Relaxed structures: P2/c ZnWO4(111) on P21/c ZrO2(11-1)

1 cell of ZnWO4(111) on 1 of ZrO2(11-1), with [10-1] along [101]; the film is strained by +1.9% and −2.8% in the plane and +0.7% along its normal. The learned potential PET-MAD placed the film on the substrate, for up to three pairs of terminations. DFT then relaxed up to 6 Å on each side of the interface, with the rest of the substrate held and the rest of the film rigid, and the same atoms of each slab alone.

The interface (104 O, 14 W, 14 Zn and 24 Zr atoms), relaxed in r2SCAN+rVV10:
156
Lattice="6.7735 0 0 3.2502 6.5664 0 0 0 53.76" pbc="T T F"
O 4.405 2.139 7.228
O 1.409 1.271 7.676
O 6.147 4.508 7.764
Zr 6.158 2.23 8.12
O 6.006 0.114 8.156
O 3.123 4.295 8.377
Zr 4.511 5.889 8.395
Zr 3.013 2.236 8.659
Zr 7.934 5.181 8.674
O 3.235 0.074 9.19
O 7.782 3.197 9.374
O 4.978 2.363 9.725
O 4.263 6.176 10.364
O 8.239 5.456 10.756
O 2.769 2.034 10.95
Zr 6.24 6.392 11.295
O 6.053 4.342 11.444
Zr 8.021 3.399 11.531
Zr 4.729 2.778 11.718
O 6.696 1.851 11.847
Zr 9.738 6.395 11.989
O 3.222 4.189 12.311
O 4.497 0.752 12.494
O 4.926 6.53 12.872
O 7.801 3.821 13.556
O 4.98 3.032 13.934
O 9.509 6.17 14.124
Zr 2.99 3.955 14.455
O 2.789 1.919 14.61
Zr 4.752 1.017 14.718
Zr 1.475 0.35 14.876
O 6.688 6.014 14.984
Zr 6.487 3.979 15.139
O 6.742 1.763 15.471
O 4.497 4.901 15.661
O 8.45 4.113 16.038
O 4.551 1.404 16.723
O 1.73 0.616 17.1
O 6.259 3.754 17.29
Zr 6.514 1.538 17.622
O 9.563 6.069 17.777
Zr 4.752 5.167 17.885
Zr 8.249 4.5 18.043
O 3.438 3.598 18.151
Zr 3.237 1.562 18.306
O 6.742 5.913 18.637
O 1.247 2.485 18.828
O 5.2 1.696 19.205
O 4.551 5.554 19.89
O 8.505 4.782 20.262
O 3.006 1.346 20.46
Zr 6.511 5.692 20.781
O 6.307 3.653 20.874
Zr 1.486 2.769 21.065
Zr 4.983 2.105 21.202
O 6.98 1.192 21.346
Zr 3.245 5.706 21.472
O 3.465 3.511 21.803
O 4.78 0.05 22.019
O 5.215 5.839 22.367
O 8.011 3.413 23.073
O 5.316 2.317 23.294
O 2.976 5.528 23.644
O 3.064 1.257 23.896
Zr 3.303 3.291 23.985
Zr 5.093 0.43 24.135
Zr 4.967 6.312 24.349
Zr 6.777 3.241 24.648
O 4.956 4.268 24.683
O 7.067 1.174 24.836
O 6.976 5.718 25.111
O 2.078 3.305 25.63
O 4.944 1.917 25.845
O 4.78 5.883 26.663
O 6.668 3.794 26.816
Zn 1.599 2.278 27.215
W 6.525 5.526 27.218
O 8.352 6.139 27.267
O 3.153 1.062 27.569
W 4.925 1.713 27.617
Zn 3.203 5.032 27.591
O 6.763 1.475 28.074
O 4.476 3.339 28.212
O 1.942 3.687 28.716
O 6.261 5.353 28.995
O 3.594 5.714 29.485
O 4.924 0.981 29.606
W 6.748 0.773 30.114
O 1.781 1.351 30.145
Zn 5.043 4.064 30.087
O 6.643 2.857 30.422
Zn 3.368 0.132 30.511
W 8.455 3.441 30.471
O 3.49 3.227 31.003
O 8.093 5.06 31.126
O 5.408 5.394 31.64
O 6.498 0.53 31.871
O 3.814 0.86 32.38
O 1.64 2.696 32.498
W 3.451 2.488 33.025
Zn 8.52 5.781 32.996
O 5.264 3.061 33.062
Zn 6.864 1.847 33.422
O 3.345 4.568 33.356
W 5.159 5.14 33.394
O 6.97 4.933 33.92
O 1.545 0.203 34.038
O 5.635 0.532 34.548
O 3.204 2.232 34.786
O 7.294 2.562 35.296
O 5.12 4.399 35.414
Zn 1.976 0.917 35.912
W 6.931 4.191 35.94
O 8.744 4.763 35.978
W 5.389 0.277 36.309
Zn 3.57 3.55 36.338
O 6.825 6.27 36.272
O 0.426 0.069 36.836
O 5.025 1.905 36.954
O 2.342 2.235 37.463
O 6.684 3.935 37.702
O 4 4.265 38.211
O 8.599 6.101 38.329
Zn 5.456 2.62 38.828
W 3.637 5.893 38.856
O 5.451 6.466 38.894
O 7.055 1.406 39.187
W 2.095 1.979 39.225
Zn 7.05 5.252 39.254
O 3.906 1.771 39.751
O 8.505 3.608 39.869
O 5.822 3.937 40.379
O 3.39 5.638 40.618
O 7.483 6.006 41.096
O 2.05 1.244 41.241
Zn 2.247 4.289 41.717
W 3.847 1.033 41.78
O 5.686 1.605 41.879
W 5.669 3.654 42.137
Zn 0.541 0.422 42.22
O 3.785 3.072 42.169
O 7.428 3.545 42.633
O 5.171 5.269 42.763
O 9.274 5.688 43.235
O 3.511 0.701 43.526
O 1 1.162 44.078
O 5.602 3.03 44.256
Zn 5.604 5.771 44.621
Zn 4 2.154 44.802
W 7.381 2.715 44.922
O 2.463 3.358 44.997
W 9.069 5.535 44.99
O 7.271 4.784 45.193
O 5.169 0.515 45.55
O 3.964 5.457 45.655
O 7.14 2.246 46.529

The strained slab of P2/c ZnWO4(111) alone (56 O, 14 W and 14 Zn atoms), relaxed in r2SCAN+rVV10:
84
Lattice="6.7735 0 0 3.2502 6.5664 0 0 0 34.56" pbc="T T F"
O 5.175 2.258 6.882
O 4.856 5.619 7.736
O 7.162 3.971 7.868
O 8.314 6.276 8.196
O 3.102 1.139 8.422
W 6.522 5.53 8.409
W 4.948 1.786 8.492
Zn 1.557 2.352 8.589
Zn 3.213 5.339 8.762
O 6.734 1.45 9.138
O 4.58 3.339 9.335
O 2.05 3.798 9.886
O 6.311 5.38 10.166
O 3.633 5.788 10.64
O 4.904 0.956 10.756
O 1.772 1.419 11.232
Zn 5.016 4.073 11.184
W 6.665 0.84 11.265
O 6.646 2.888 11.519
W 8.481 3.467 11.625
Zn 3.311 0.213 11.68
O 3.508 3.248 12.164
O 8.104 5.066 12.305
O 5.415 5.419 12.789
O 6.508 0.562 13.024
O 3.825 0.892 13.533
O 1.651 2.728 13.651
Zn 8.531 5.813 14.149
W 3.462 2.52 14.177
O 5.275 3.093 14.215
O 3.356 4.6 14.509
W 5.17 5.173 14.546
Zn 6.874 1.879 14.575
O 6.981 4.965 15.073
O 1.556 0.235 15.191
O 5.646 0.564 15.7
O 3.215 2.264 15.939
O 7.305 2.594 16.448
O 5.13 4.431 16.567
Zn 1.987 0.949 17.065
W 6.941 4.223 17.093
O 8.755 4.795 17.131
O 6.836 6.302 17.424
W 5.399 0.309 17.462
Zn 3.581 3.581 17.491
O 0.437 0.101 17.988
O 5.036 1.937 18.106
O 2.353 2.267 18.616
O 6.695 3.967 18.855
O 4.011 4.297 19.364
O 8.61 6.133 19.482
Zn 5.467 2.652 19.98
W 3.648 5.925 20.009
O 5.462 6.498 20.046
O 7.066 1.438 20.34
W 2.106 2.011 20.378
Zn 7.061 5.284 20.406
O 3.917 1.803 20.904
O 8.516 3.64 21.022
O 5.832 3.969 21.532
O 3.401 5.669 21.77
O 7.493 6.038 22.249
O 2.061 1.276 22.394
W 3.858 1.065 22.932
Zn 2.258 4.321 22.87
O 5.697 1.637 23.032
O 3.796 3.104 23.322
W 5.68 3.686 23.29
Zn 0.552 0.454 23.372
O 7.439 3.577 23.785
O 5.182 5.301 23.916
O 9.285 5.72 24.388
O 3.522 0.733 24.679
O 1.01 1.194 25.231
O 5.613 3.062 25.408
Zn 5.614 5.803 25.773
Zn 4.011 2.186 25.955
W 7.392 2.747 26.074
O 2.474 3.39 26.15
W 9.079 5.567 26.142
O 7.282 4.816 26.346
O 5.18 0.547 26.703
O 3.975 5.489 26.808
O 7.151 2.278 27.682
